Relaxed point defects in LuNbO4 (C2/c)

Each is one defect in a periodic cell, named by the atoms that it adds and removes. Nearby atoms may have rearranged, and its site needn't be the most stable one. Unless it was free, the lattice is the bulk crystal's, which may come from another functional.

O in place of one Lu atom (Lu9Nb10O41, charge -1), loosely relaxed in r2SCAN:
60
Lattice="7.1217 5.4164 3.7574 7.1217 -5.4164 3.7574 3.291 5.4164 -7.4856" pbc="T T T"
O 4.181 5.106 -6.413
O 5.699 3.13 -4.971
O 6.109 5.854 -4.844
Lu 7.634 4.15 -4.721
Nb 4.227 4.29 -4.692
O 2.818 3.072 -4.378
O 9.105 2.061 -3.325
O 7.69 2.424 -3.093
O 11.024 7.777 -3.117
O 11.403 5.152 -2.982
O 4.517 5.093 -2.946
Nb 6.12 1.055 -2.795
O 11.698 2.594 -2.764
Nb 9.55 6.652 -2.821
O 7.642 5.072 -2.635
O 4.75 2.294 -2.493
O 8.079 7.743 -2.402
O 9.787 5.749 -1.11
O 6.259 0.317 -1.015
Lu 4.431 4.012 -0.957
Lu 11.371 4.002 -0.978
Nb 14.861 4.249 -0.951
Lu 7.879 -1.393 -0.883
O 2.494 0.346 -0.858
O 9.372 3.093 -0.924
Nb 7.915 4.207 -0.907
O 12.971 5.796 -0.821
O 9.439 0.225 -0.589
O 6.434 3.1 -0.552
O 13.394 3.097 -0.634
O 4.115 2.268 0.561
O 11.215 2.357 0.691
O 4.506 -0.361 0.771
O 14.872 5.046 0.809
O 8.135 5.082 0.795
Nb 2.552 1.237 0.877
Nb 9.691 1.277 0.93
Lu 9.728 6.788 0.891
Lu 6.115 1.371 0.984
Lu 13.202 1.405 0.968
O 11.435 5.106 1.071
O 7.545 -0.538 1.242
O 8.129 2.227 1.369
O 9.557 -2.315 2.378
O 9.769 0.271 2.623
O 5.867 3.032 2.569
O 12.956 3.082 2.59
Lu 7.919 4.061 2.828
Nb 11.48 4.209 2.818
Nb 8.09 -1.297 2.884
O 13.066 0.349 2.991
O 5.936 0.377 2.994
O 10.001 3.085 3.081
O 6.287 -2.326 3.217
O 14.784 2.286 4.475
Nb 13.259 1.199 4.704
Lu 9.754 1.416 4.659
O 11.263 -0.374 4.786
O 11.774 2.318 5.038
O 13.389 0.16 6.261

O in place of one Lu atom (Lu9Nb10O41, charge -3), loosely relaxed in r2SCAN:
60
Lattice="7.1217 5.4164 3.7574 7.1217 -5.4164 3.7574 3.291 5.4164 -7.4856" pbc="T T T"
O 4.276 5.018 -6.403
O 5.763 3.055 -4.97
O 6.198 5.767 -4.795
Lu 7.789 3.994 -4.668
Nb 4.308 4.239 -4.663
O 2.874 3.049 -4.401
O 7.85 1.995 -3.49
O 11.055 7.727 -3.142
O 11.419 5.082 -2.98
O 4.608 5.027 -2.919
Nb 6.095 1.097 -2.826
Nb 9.586 6.597 -2.786
O 11.657 2.445 -2.586
O 7.055 2.849 -2.552
O 7.819 5.163 -2.63
O 4.597 2.224 -2.411
O 8.138 7.735 -2.434
O 9.839 5.748 -1.061
O 6.312 0.396 -1.042
O 9.327 3.096 -0.985
Lu 11.374 3.973 -0.961
Nb 14.86 4.213 -0.961
Lu 7.948 -1.363 -0.945
Lu 4.368 4.004 -0.931
Nb 7.884 4.221 -0.893
O 2.536 0.351 -0.815
O 12.919 5.748 -0.85
O 9.599 0.208 -0.692
O 13.408 3.04 -0.641
O 6.352 3.259 -0.309
O 4.1 2.262 0.602
O 11.211 2.295 0.659
O 4.612 -0.389 0.817
O 14.828 4.929 0.792
O 8.16 5.085 0.832
Nb 9.67 1.233 0.891
Lu 9.728 6.788 0.944
Nb 2.557 1.199 0.959
Lu 6.14 1.399 0.973
Lu 13.233 1.395 0.979
O 7.774 -0.318 1.062
O 11.421 5.057 1.092
O 8.174 2.283 1.343
O 9.472 -2.283 2.408
O 12.995 3.139 2.511
O 9.901 0.363 2.614
O 5.901 3.038 2.575
O 6.527 -2.318 2.771
Nb 7.976 -1.205 2.771
Lu 7.94 4.062 2.828
Nb 11.498 4.213 2.853
O 6.096 0.334 2.962
O 13.121 0.395 3.008
O 10.004 3.122 3.095
O 14.843 2.286 4.29
Nb 13.324 1.255 4.741
Lu 9.773 1.379 4.656
O 11.282 -0.368 4.796
O 11.777 2.319 4.894
O 13.395 0.21 6.31

O in place of one Lu atom (Lu9Nb10O41, charge -5), loosely relaxed in r2SCAN:
60
Lattice="7.1217 5.4164 3.7574 7.1217 -5.4164 3.7574 3.291 5.4164 -7.4856" pbc="T T T"
O 4.231 4.986 -6.433
O 5.772 3.078 -4.977
O 6.124 5.804 -4.821
Nb 4.32 4.233 -4.667
Lu 7.872 3.917 -4.519
O 2.904 3.044 -4.346
O 10.945 7.625 -3.137
O 7.478 2.403 -2.953
O 11.645 5.137 -3.004
O 4.627 4.991 -2.933
Nb 6.162 1.132 -2.783
Nb 9.554 6.349 -2.792
O 11.658 2.438 -2.672
O 9.515 4.154 -2.718
O 7.432 5.15 -2.607
O 8.168 7.633 -2.45
O 4.645 2.223 -2.394
Lu 11.256 3.927 -1.063
O 6.291 0.318 -1.009
Nb 8.008 4.102 -1.023
O 9.848 5.735 -0.956
Lu 7.981 -1.432 -0.923
O 2.434 0.327 -0.853
Lu 4.382 4.038 -0.936
Nb 14.803 4.211 -0.94
O 12.972 5.792 -0.776
O 9.578 0.163 -0.656
O 9.339 2.838 -0.641
O 13.345 3.062 -0.62
O 6.433 3.157 -0.54
O 4.085 2.214 0.526
O 11.227 2.29 0.745
O 8.103 4.962 0.737
O 4.506 -0.418 0.799
O 14.883 4.973 0.821
Nb 2.549 1.148 0.914
Lu 6.095 1.343 0.936
Nb 9.632 1.258 0.888
Lu 13.19 1.41 1.028
Lu 9.755 6.768 0.962
O 7.771 -0.457 1.138
O 11.344 5.005 1.11
O 8.057 2.15 1.483
O 9.449 -2.249 2.412
O 5.812 3.023 2.484
O 6.521 -2.555 2.574
O 10.014 0.432 2.587
O 13.017 3.113 2.585
Lu 7.864 3.983 2.8
Nb 11.48 4.166 2.832
Nb 7.883 -1.318 2.882
O 6.03 0.269 2.863
O 12.925 0.439 3.085
O 9.944 3.123 3.106
O 14.913 2.17 4.192
Lu 9.752 1.396 4.631
O 11.165 -0.463 4.823
Nb 13.337 1.274 4.76
O 11.726 2.266 4.958
O 13.378 0.147 6.279

O in place of one Lu atom (Lu9Nb10O41, charge -2, atomic moments summing to 0.9 μB), loosely relaxed in r2SCAN:
60
Lattice="7.1217 5.4164 3.7574 7.1217 -5.4164 3.7574 3.291 5.4164 -7.4856" pbc="T T T"
O 4.25 5.084 -6.412
O 5.766 3.12 -5.031
Lu 7.779 4.116 -4.753
O 6.18 5.826 -4.817
Nb 4.308 4.277 -4.677
O 2.883 3.062 -4.399
O 7.542 2.139 -3.632
O 11.037 7.759 -3.124
O 11.399 5.117 -3.026
O 4.651 5.007 -2.929
Nb 5.973 0.901 -2.8
Nb 9.604 6.599 -2.802
O 11.665 2.487 -2.65
O 7.731 4.967 -2.633
O 4.737 2.261 -2.474
O 8.129 7.688 -2.413
O 7.594 2.223 -2.291
O 9.801 5.719 -1.073
O 6.191 0.252 -0.982
Lu 11.394 3.95 -1.005
Nb 14.857 4.25 -0.972
Lu 7.945 -1.369 -0.917
O 2.54 0.369 -0.85
Lu 4.398 4.048 -0.936
O 12.894 5.706 -0.886
O 9.39 3.09 -0.827
Nb 7.933 4.229 -0.84
O 9.584 0.228 -0.659
O 6.032 5.802 -0.719
O 13.432 3.063 -0.627
O 6.403 3.2 -0.431
O 4.11 2.301 0.58
O 11.255 2.298 0.687
O 4.525 -0.345 0.797
O 14.823 4.997 0.809
Nb 2.568 1.223 0.914
Nb 9.661 1.3 0.891
O 8.139 5.143 0.852
Lu 9.734 6.822 0.924
Lu 6.127 1.411 0.965
Lu 13.233 1.365 0.987
O 7.731 -0.325 1.094
O 11.424 5.042 1.076
O 8.131 2.304 1.371
O 9.524 -2.271 2.378
O 13.001 3.088 2.54
O 9.922 0.389 2.587
O 5.898 3.083 2.564
Nb 7.985 -1.243 2.764
Lu 7.934 4.102 2.841
O 6.485 -2.297 2.853
Nb 11.516 4.175 2.872
O 6.013 0.387 2.959
O 9.98 3.127 3.078
O 14.851 2.326 4.349
Lu 9.768 1.398 4.624
O 11.296 -0.341 4.787
Nb 13.319 1.28 4.751
O 11.773 2.363 4.89
O 13.373 0.258 6.334

O in place of one Lu atom (Lu9Nb10O41, charge -4, atomic moments summing to 0.9 μB), loosely relaxed in r2SCAN:
60
Lattice="7.1217 5.4164 3.7574 7.1217 -5.4164 3.7574 3.291 5.4164 -7.4856" pbc="T T T"
O 4.223 4.991 -6.411
O 5.75 3.058 -5.013
O 6.154 5.781 -4.817
Nb 4.324 4.234 -4.655
Lu 7.833 3.911 -4.608
O 2.897 3.055 -4.363
O 7.472 2.343 -3.06
O 10.971 7.616 -3.138
O 11.507 5.06 -3.008
O 4.632 5.006 -2.915
Nb 6.161 1.114 -2.806
Nb 9.565 6.402 -2.802
O 9.209 4.216 -2.711
O 11.634 2.428 -2.586
O 7.399 5.064 -2.593
O 8.16 7.626 -2.452
O 4.658 2.229 -2.415
Lu 7.981 -1.412 -0.961
O 6.298 0.315 -1.03
Lu 11.341 3.937 -0.957
Nb 14.825 4.208 -0.96
O 9.847 5.728 -0.975
Lu 4.405 4.016 -0.939
Nb 7.989 4.123 -0.911
O 2.44 0.332 -0.83
O 12.929 5.742 -0.8
O 9.592 0.196 -0.656
O 9.373 2.89 -0.63
O 13.374 3.047 -0.591
O 6.442 3.12 -0.535
O 4.081 2.227 0.554
O 4.53 -0.426 0.786
O 11.24 2.294 0.793
O 8.134 4.995 0.803
O 14.897 4.964 0.792
Nb 2.534 1.162 0.934
Lu 6.091 1.341 0.929
Nb 9.627 1.277 0.884
Lu 13.191 1.4 1.017
Lu 9.775 6.757 0.96
O 7.762 -0.397 1.062
O 11.337 4.994 1.125
O 8.061 2.178 1.467
O 9.493 -2.29 2.4
O 5.843 3.041 2.494
O 6.571 -2.463 2.594
O 9.91 0.36 2.589
O 13.032 3.091 2.588
Nb 7.982 -1.262 2.756
Lu 7.887 4.005 2.834
Nb 11.486 4.137 2.84
O 6.006 0.303 2.875
O 13.015 0.39 3.09
O 9.948 3.094 3.119
O 14.926 2.2 4.215
Lu 9.744 1.35 4.64
O 11.173 -0.451 4.803
Nb 13.352 1.293 4.76
O 11.733 2.268 4.944
O 13.382 0.18 6.277

O in place of one Nb atom (Lu10Nb9O41, charge +1, atomic moments summing to 1.7 μB), loosely relaxed in r2SCAN:
60
Lattice="7.1217 5.4164 3.7574 7.1217 -5.4164 3.7574 3.291 5.4164 -7.4856" pbc="T T T"
O 4.016 5.044 -6.42
O 5.674 3.059 -5.004
O 6.111 5.715 -4.882
Lu 7.756 4.014 -4.803
Nb 4.246 4.248 -4.664
O 2.795 3.14 -4.254
O 7.525 2.423 -2.971
O 10.712 7.783 -2.969
O 7.591 5.059 -2.862
Nb 6.064 1.204 -2.751
Lu 9.597 1.355 -2.814
O 11.456 5.048 -2.781
Lu 2.579 1.545 -2.672
O 9.571 7.045 -2.738
O 8.442 7.796 -2.596
O 4.609 2.345 -2.439
O 11.625 2.305 -2.436
O 9.41 3.041 -1.294
Nb 7.835 4.05 -1.301
O 6.325 0.333 -1.077
Lu 7.909 -1.349 -0.859
Lu 4.32 4.069 -0.902
Nb 14.891 4.232 -0.922
O 2.329 0.344 -0.831
Lu 11.402 3.967 -0.833
O 5.996 5.729 -0.825
O 9.488 0.351 -0.739
O 12.989 5.749 -0.695
O 6.347 3.12 -0.601
O 13.456 3.081 -0.508
O 9.128 5.532 -0.539
O 4.089 2.322 0.619
O 8.224 5.014 0.554
O 4.487 -0.349 0.662
O 11.563 -0.297 0.821
O 11.134 2.358 0.774
O 15.134 5.107 0.785
Nb 2.638 1.162 0.885
Lu 13.207 1.327 0.915
Lu 6.137 1.449 0.881
Nb 9.646 1.193 1.003
O 7.769 -0.345 1.153
O 11.293 5.094 1.161
O 8.186 2.327 1.258
O 5.926 3.126 2.411
O 13.043 3.061 2.483
O 9.4 -2.256 2.561
O 6.222 0.166 2.696
O 9.82 0.358 2.731
Lu 7.935 4.028 2.784
Nb 11.461 4.078 2.783
Nb 7.894 -1.158 2.995
O 6.481 -2.385 3.163
O 9.899 3.077 3.203
O 14.763 2.302 4.372
Nb 13.261 1.229 4.611
Lu 9.696 1.334 4.753
O 11.342 -0.303 4.859
O 11.775 2.336 4.928
O 13.554 0.314 6.284

O in place of one Nb atom (Lu10Nb9O41, charge +3, atomic moments summing to 1.7 μB), loosely relaxed in r2SCAN:
60
Lattice="7.1217 5.4164 3.7574 7.1217 -5.4164 3.7574 3.291 5.4164 -7.4856" pbc="T T T"
O 3.969 5.1 -6.348
O 5.674 3.092 -5.028
Lu 7.727 4.018 -4.865
O 6.086 5.768 -4.903
Nb 4.252 4.264 -4.615
O 2.796 3.15 -4.263
O 10.681 7.778 -2.971
O 7.514 2.442 -2.943
O 7.639 5.073 -2.944
Lu 9.571 1.352 -2.777
O 9.56 7.05 -2.759
Nb 6.048 1.181 -2.727
O 11.458 5.068 -2.683
Lu 2.635 1.582 -2.647
O 11.615 2.438 -2.635
O 8.44 7.776 -2.565
O 4.637 2.382 -2.484
Nb 7.791 3.957 -1.441
O 9.447 3.075 -1.294
O 6.337 0.311 -1.064
Lu 7.902 -1.386 -0.879
Lu 4.336 4.115 -0.913
Nb 14.89 4.272 -0.936
O 2.289 0.331 -0.831
Lu 11.484 3.951 -0.797
O 6.145 5.682 -0.795
O 6.317 3.089 -0.66
O 13.038 5.749 -0.687
O 9.367 0.35 -0.586
O 13.48 3.072 -0.539
O 9.08 5.496 -0.491
O 8.357 4.857 0.468
O 4.061 2.35 0.584
O 4.463 -0.311 0.655
O 11.597 -0.25 0.847
Lu 6.087 1.518 0.836
O 11.181 2.393 0.798
O 15.152 5.101 0.799
Nb 2.633 1.176 0.856
Lu 13.263 1.333 0.921
Nb 9.672 1.289 1.064
O 11.301 5.121 1.164
O 8.143 2.344 1.267
O 7.444 -0.441 1.375
O 5.891 3.12 2.42
O 9.46 -2.233 2.511
O 6.555 0.061 2.468
O 13.044 3.046 2.508
O 9.732 0.34 2.731
Nb 11.458 4.067 2.791
Lu 7.883 4.007 2.887
O 6.395 -2.429 3.153
Nb 7.939 -1.356 3.226
O 9.885 3.066 3.151
O 14.802 2.234 4.373
Nb 13.231 1.262 4.622
O 11.358 -0.252 4.836
Lu 9.673 1.344 4.751
O 11.747 2.392 4.85
O 13.563 0.312 6.26

O in place of one Nb atom (Lu10Nb9O41, charge -1, atomic moments summing to 1.7 μB), loosely relaxed in r2SCAN:
60
Lattice="7.1217 5.4164 3.7574 7.1217 -5.4164 3.7574 3.291 5.4164 -7.4856" pbc="T T T"
O 4.025 5.062 -6.419
O 5.664 3.07 -5.061
O 6.15 5.723 -4.886
Lu 7.766 4.001 -4.726
Nb 4.231 4.228 -4.681
O 2.785 3.128 -4.253
O 7.515 2.284 -3.201
O 4.486 5.094 -2.966
O 10.686 7.775 -2.974
O 11.581 5.016 -2.885
Nb 6.075 1.179 -2.757
Lu 9.548 1.373 -2.782
O 9.556 7.029 -2.797
O 7.589 5.034 -2.75
O 8.428 7.776 -2.594
O 4.595 2.292 -2.469
O 11.604 2.296 -2.427
O 9.307 3.005 -1.245
O 6.357 0.364 -1.041
Nb 7.996 4.348 -1.016
Lu 7.911 -1.357 -0.859
Lu 4.4 4.024 -0.948
Lu 11.316 4.037 -0.882
Nb 14.876 4.251 -0.908
O 2.365 0.348 -0.816
O 9.527 0.328 -0.753
O 9.663 5.534 -0.835
O 12.985 5.724 -0.726
O 6.465 3.17 -0.634
O 13.455 3.073 -0.549
O 4.119 2.308 0.583
O 4.529 -0.358 0.697
O 11.151 2.343 0.73
O 7.857 5.112 0.85
Nb 2.642 1.187 0.886
Lu 13.234 1.339 0.899
Lu 6.183 1.487 0.87
O 15.072 5.048 0.854
Lu 9.649 6.784 0.943
Nb 9.667 1.202 0.983
O 7.839 -0.31 1.119
O 11.339 5.048 1.208
O 8.215 2.334 1.305
O 5.906 3.139 2.406
O 13.063 3.087 2.439
O 9.436 -2.289 2.514
O 6.189 0.18 2.713
O 9.907 0.363 2.689
Lu 7.897 4.073 2.774
Nb 11.483 4.063 2.835
Nb 7.956 -1.179 2.915
O 13.069 0.389 2.931
O 6.519 -2.368 3.158
O 9.895 3.085 3.209
O 14.74 2.331 4.38
Nb 13.3 1.167 4.676
Lu 9.74 1.333 4.733
O 11.37 -0.322 4.834
O 11.81 2.338 4.921
O 13.372 0.354 6.457

O in place of one Nb atom (Lu10Nb9O41, charge -3), loosely relaxed in r2SCAN:
60
Lattice="7.1217 5.4164 3.7574 7.1217 -5.4164 3.7574 3.291 5.4164 -7.4856" pbc="T T T"
O 4.103 5.233 -6.473
Nb 4.261 4.038 -4.927
O 6.135 5.666 -4.904
Lu 7.863 4.036 -4.674
O 5.83 2.981 -4.619
O 2.735 3.18 -4.265
O 7.63 2.255 -3.021
Nb 6.039 1.306 -2.855
Lu 9.629 1.396 -2.809
O 11.572 5.091 -2.844
O 11.343 8.189 -2.781
O 7.373 4.899 -2.717
O 4.499 2.27 -2.389
O 11.659 2.335 -2.425
O 9.204 6.788 -2.304
O 7.984 7.563 -2.234
O 9.386 3.24 -1.286
O 6.224 0.363 -1.161
O 9.286 5.968 -1.084
Lu 4.271 4.029 -0.984
Nb 7.837 4.256 -1
Lu 7.859 -1.389 -0.943
O 9.442 0.38 -0.884
Lu 11.449 4.001 -0.934
Nb 14.951 4.151 -0.918
O 2.465 0.351 -0.84
O 13.028 5.722 -0.735
O 13.463 3.04 -0.575
O 6.371 3.115 -0.602
O 4.147 2.306 0.635
O 11.129 2.272 0.556
O 4.526 -0.357 0.706
O 11.46 -0.396 0.731
O 15.148 4.975 0.794
O 7.967 5.082 0.803
Nb 9.698 1.078 0.899
Nb 2.668 1.182 0.904
Lu 13.13 1.266 0.894
Lu 6.22 1.355 0.935
O 7.954 -0.322 1.001
O 11.148 5.101 0.976
Lu 9.55 6.91 0.973
O 8.268 2.29 1.26
O 12.925 3.144 2.384
O 9.329 -2.258 2.507
O 5.997 3.024 2.52
O 6.195 0.128 2.728
O 9.861 0.373 2.724
Nb 11.469 4.269 2.708
Lu 7.997 3.984 2.847
Nb 7.842 -1.001 2.908
O 12.991 0.364 2.952
O 10.078 3.094 3.073
O 6.557 -2.368 3.199
O 14.624 2.346 4.387
Nb 13.245 1.129 4.698
Lu 9.716 1.435 4.746
O 11.427 -0.39 4.861
O 11.796 2.282 5.061
O 13.464 0.292 6.442

O in place of one Nb atom (Lu10Nb9O41, charge -5), loosely relaxed in r2SCAN:
60
Lattice="7.1217 5.4164 3.7574 7.1217 -5.4164 3.7574 3.291 5.4164 -7.4856" pbc="T T T"
O 4.149 5.301 -6.451
O 5.721 3.127 -4.976
O 6.133 5.806 -4.862
Nb 4.177 4.193 -4.826
Lu 7.809 4.052 -4.68
O 2.721 3.109 -4.204
O 7.496 2.329 -3.167
O 11.715 4.878 -2.893
O 10.984 7.127 -2.884
Nb 6.06 1.207 -2.75
Lu 9.534 1.392 -2.803
O 7.87 8.084 -2.807
O 10.746 8.55 -2.805
O 7.46 5.048 -2.736
O 11.521 2.348 -2.467
O 4.551 2.262 -2.424
O 9.259 3.037 -1.309
Lu 7.864 -1.483 -0.968
O 6.23 0.303 -1.027
Nb 7.937 4.367 -1.027
O 9.537 0.289 -0.87
O 13.289 3.095 -0.853
Lu 4.349 3.993 -0.901
Lu 11.24 4.062 -0.922
O 2.451 0.359 -0.821
O 9.557 5.535 -0.844
O 12.934 5.759 -0.674
O 6.468 3.113 -0.626
Nb 14.953 3.974 -0.632
O 4.168 2.23 0.528
O 11.117 2.279 0.587
O 4.501 -0.368 0.789
O 11.487 -0.41 0.772
Nb 9.71 1.041 0.938
Nb 2.59 1.274 0.931
Lu 13.213 1.432 0.888
O 7.791 5.057 0.863
O 15.014 5.193 0.9
Lu 9.591 6.821 0.933
O 8.012 -0.356 1.01
Lu 6.235 1.36 0.957
O 11.264 5.043 1.135
O 8.307 2.263 1.299
O 6.001 3.04 2.379
O 9.352 -2.297 2.497
O 12.878 3.085 2.51
O 6.207 0.076 2.724
O 9.965 0.363 2.725
Lu 7.982 4.016 2.793
Nb 7.839 -1.096 2.895
O 12.998 0.36 2.924
Nb 11.428 4.208 2.853
O 6.505 -2.419 3.154
O 9.971 3.09 3.236
O 14.628 2.229 4.329
Nb 13.207 1.007 4.748
Lu 9.791 1.276 4.785
O 11.474 -0.449 4.938
O 11.821 2.26 5.072
O 13.409 0.236 6.544

O in place of one Nb atom (Lu10Nb9O41, charge +2, atomic moments summing to 0.9 μB), loosely relaxed in r2SCAN:
60
Lattice="7.1217 5.4164 3.7574 7.1217 -5.4164 3.7574 3.291 5.4164 -7.4856" pbc="T T T"
O 3.984 5.091 -6.367
O 5.693 3.081 -5.039
O 6.107 5.757 -4.906
Lu 7.747 3.998 -4.833
Nb 4.253 4.236 -4.646
O 2.79 3.133 -4.275
O 7.522 2.426 -2.954
O 10.703 7.786 -2.982
O 7.658 5.068 -2.908
Lu 9.558 1.339 -2.776
O 9.571 7.035 -2.781
Nb 6.074 1.202 -2.724
Lu 2.601 1.535 -2.684
O 11.453 5.084 -2.681
O 11.607 2.432 -2.618
O 8.447 7.777 -2.607
O 4.624 2.367 -2.483
O 9.43 3.034 -1.268
Nb 7.85 4.051 -1.331
O 6.338 0.324 -1.046
Lu 7.897 -1.383 -0.883
Lu 4.344 4.099 -0.938
Nb 14.881 4.264 -0.933
O 2.31 0.336 -0.823
Lu 11.414 3.992 -0.774
O 6.025 5.738 -0.85
O 13.033 5.764 -0.68
O 9.365 0.332 -0.605
O 6.348 3.135 -0.632
O 13.451 3.086 -0.551
O 9.099 5.52 -0.521
O 4.065 2.341 0.576
O 8.192 4.991 0.558
O 4.474 -0.318 0.675
O 11.584 -0.272 0.806
Lu 6.091 1.524 0.831
O 11.178 2.377 0.783
O 15.128 5.088 0.813
Nb 2.626 1.182 0.864
Lu 13.255 1.333 0.899
Nb 9.682 1.256 1.053
O 11.31 5.116 1.189
O 8.152 2.294 1.282
O 7.473 -0.449 1.38
O 5.895 3.122 2.41
O 9.448 -2.253 2.506
O 6.567 0.068 2.472
O 13.056 3.071 2.461
O 9.764 0.323 2.726
Lu 7.914 4.024 2.793
Nb 11.479 4.075 2.805
O 6.404 -2.416 3.191
Nb 7.952 -1.358 3.233
O 9.902 3.061 3.158
O 14.769 2.292 4.382
Nb 13.269 1.213 4.606
Lu 9.704 1.339 4.745
O 11.35 -0.288 4.835
O 11.791 2.358 4.868
O 13.521 0.308 6.302

O in place of one Nb atom (Lu10Nb9O41, charge +4, atomic moments summing to 2.6 μB), loosely relaxed in r2SCAN:
60
Lattice="7.1217 5.4164 3.7574 7.1217 -5.4164 3.7574 3.291 5.4164 -7.4856" pbc="T T T"
O 3.958 5.107 -6.354
O 5.635 3.08 -5.044
O 6.067 5.752 -4.902
Lu 7.635 3.969 -4.841
Nb 4.231 4.273 -4.617
O 2.795 3.135 -4.275
O 7.507 2.441 -2.957
O 7.679 5.086 -2.956
O 10.673 7.759 -2.992
Lu 9.556 1.361 -2.793
O 9.554 7.021 -2.786
Nb 6.047 1.168 -2.714
Lu 2.647 1.587 -2.649
O 11.609 2.447 -2.639
O 11.429 5.091 -2.629
O 8.432 7.758 -2.6
O 4.646 2.385 -2.489
Nb 7.805 3.965 -1.454
O 9.45 3.072 -1.284
Lu 7.93 -1.409 -0.978
O 6.355 0.296 -1.042
Nb 14.88 4.281 -0.969
Lu 4.35 4.128 -0.93
O 2.313 0.317 -0.827
Lu 11.48 3.968 -0.751
O 6.17 5.693 -0.802
O 6.321 3.105 -0.678
O 13.045 5.756 -0.683
O 9.352 0.343 -0.577
O 13.479 3.079 -0.549
O 9.07 5.488 -0.454
O 8.341 4.825 0.484
O 4.046 2.369 0.601
O 4.474 -0.297 0.696
O 11.582 -0.234 0.846
Lu 6.051 1.57 0.794
O 11.202 2.407 0.811
O 15.15 5.107 0.774
Nb 2.648 1.158 0.854
Lu 13.279 1.34 0.909
Nb 9.697 1.298 1.055
O 11.33 5.128 1.193
O 8.129 2.296 1.265
O 7.42 -0.494 1.452
O 6.674 0.086 2.436
O 5.894 3.138 2.401
O 13.048 3.04 2.519
O 9.489 -2.275 2.552
O 9.646 0.292 2.703
Nb 11.471 4.066 2.82
Lu 7.883 4.015 2.869
O 9.89 3.053 3.132
O 6.373 -2.356 3.172
Nb 8.005 -1.443 3.352
O 14.801 2.299 4.398
Nb 13.238 1.294 4.6
Lu 9.66 1.346 4.743
O 11.348 -0.237 4.806
O 11.736 2.402 4.841
O 13.564 0.343 6.242

O in place of one Nb atom (Lu10Nb9O41, charge -2, atomic moments summing to 0.9 μB), loosely relaxed in r2SCAN:
60
Lattice="7.1217 5.4164 3.7574 7.1217 -5.4164 3.7574 3.291 5.4164 -7.4856" pbc="T T T"
O 4.052 5.05 -6.449
O 5.671 3.084 -5.059
O 6.145 5.736 -4.885
Lu 7.826 4.041 -4.71
Nb 4.249 4.253 -4.686
O 2.813 3.125 -4.272
O 7.516 2.282 -3.199
O 10.694 7.773 -2.989
O 11.585 5.025 -2.876
Lu 9.563 1.373 -2.798
O 9.564 7.017 -2.797
Nb 6.083 1.185 -2.731
O 7.542 5.024 -2.717
O 8.431 7.772 -2.604
O 4.589 2.289 -2.455
O 11.61 2.282 -2.392
O 9.299 2.996 -1.259
O 6.377 0.361 -1.021
Nb 7.979 4.33 -1.005
Lu 7.948 -1.349 -0.872
Lu 4.357 4.011 -0.933
Lu 11.299 4.043 -0.883
Nb 14.878 4.252 -0.908
O 9.608 0.34 -0.808
O 2.335 0.363 -0.845
O 9.64 5.505 -0.789
O 12.983 5.737 -0.707
O 6.448 3.168 -0.619
O 13.455 3.085 -0.535
O 4.123 2.288 0.591
O 4.479 -0.36 0.672
O 11.151 2.348 0.73
O 11.603 -0.327 0.804
Nb 2.63 1.184 0.867
Lu 13.222 1.341 0.901
Lu 6.197 1.397 0.942
O 7.803 5.119 0.853
O 15.075 5.05 0.855
O 8.033 -0.297 1.038
Nb 9.662 1.172 0.974
Lu 9.638 6.816 0.953
O 11.353 5.057 1.219
O 8.222 2.335 1.299
O 5.901 3.123 2.406
O 13.08 3.094 2.434
O 9.386 -2.246 2.51
O 6.193 0.088 2.681
O 9.939 0.408 2.708
Nb 11.48 4.046 2.824
Lu 7.889 4.066 2.763
Nb 7.856 -1.085 2.898
O 13.017 0.408 2.94
O 6.537 -2.418 3.154
O 9.88 3.094 3.214
O 14.734 2.335 4.351
Nb 13.296 1.17 4.674
Lu 9.739 1.34 4.748
O 11.354 -0.327 4.845
O 11.807 2.348 4.922
O 13.35 0.339 6.457

O in place of one Nb atom (Lu10Nb9O41, charge -4, atomic moments summing to 0.9 μB), loosely relaxed in r2SCAN:
60
Lattice="7.1217 5.4164 3.7574 7.1217 -5.4164 3.7574 3.291 5.4164 -7.4856" pbc="T T T"
O 4.162 5.147 -6.414
O 5.65 3.064 -5.04
O 6.13 5.763 -4.831
Lu 7.806 4.052 -4.672
Nb 4.194 4.199 -4.693
O 2.716 3.132 -4.183
O 7.48 2.322 -3.179
O 11.659 4.932 -2.888
O 4.422 5.027 -2.949
Lu 9.534 1.374 -2.794
O 7.898 8.08 -2.782
O 10.486 8.392 -2.801
Nb 6.052 1.2 -2.744
O 7.469 5.046 -2.723
O 11.536 2.288 -2.469
O 4.555 2.285 -2.441
O 9.27 3.042 -1.318
Lu 7.849 -1.455 -0.95
O 6.227 0.31 -1.02
Nb 7.952 4.371 -1.026
Lu 4.358 3.987 -0.864
Lu 11.243 4.057 -0.925
O 9.576 5.575 -0.881
O 2.425 0.342 -0.816
O 9.572 0.297 -0.839
O 13.29 3.08 -0.822
O 12.913 5.75 -0.676
O 6.466 3.135 -0.621
Nb 14.94 3.977 -0.63
O 4.149 2.216 0.542
O 11.126 2.29 0.611
O 4.476 -0.37 0.793
Nb 2.604 1.208 0.937
Lu 13.234 1.438 0.915
O 7.841 5.078 0.872
O 15.009 5.194 0.901
Lu 9.591 6.809 0.943
O 8.002 -0.332 1.028
Nb 9.697 1.083 0.962
Lu 6.231 1.354 0.964
O 11.26 5.057 1.138
O 8.296 2.3 1.249
O 5.978 3.054 2.348
O 9.363 -2.278 2.501
O 12.892 3.094 2.522
O 6.196 0.076 2.743
O 9.973 0.377 2.732
Lu 7.96 4.008 2.764
Nb 11.427 4.204 2.848
Nb 7.835 -1.114 2.894
O 13.016 0.372 2.961
O 6.505 -2.435 3.155
O 9.974 3.085 3.218
O 7.817 1.936 4.102
O 14.642 2.258 4.356
Nb 13.243 1.033 4.767
Lu 9.872 1.237 4.799
O 11.456 -0.436 4.962
O 11.824 2.262 5.074
O 13.44 0.232 6.551
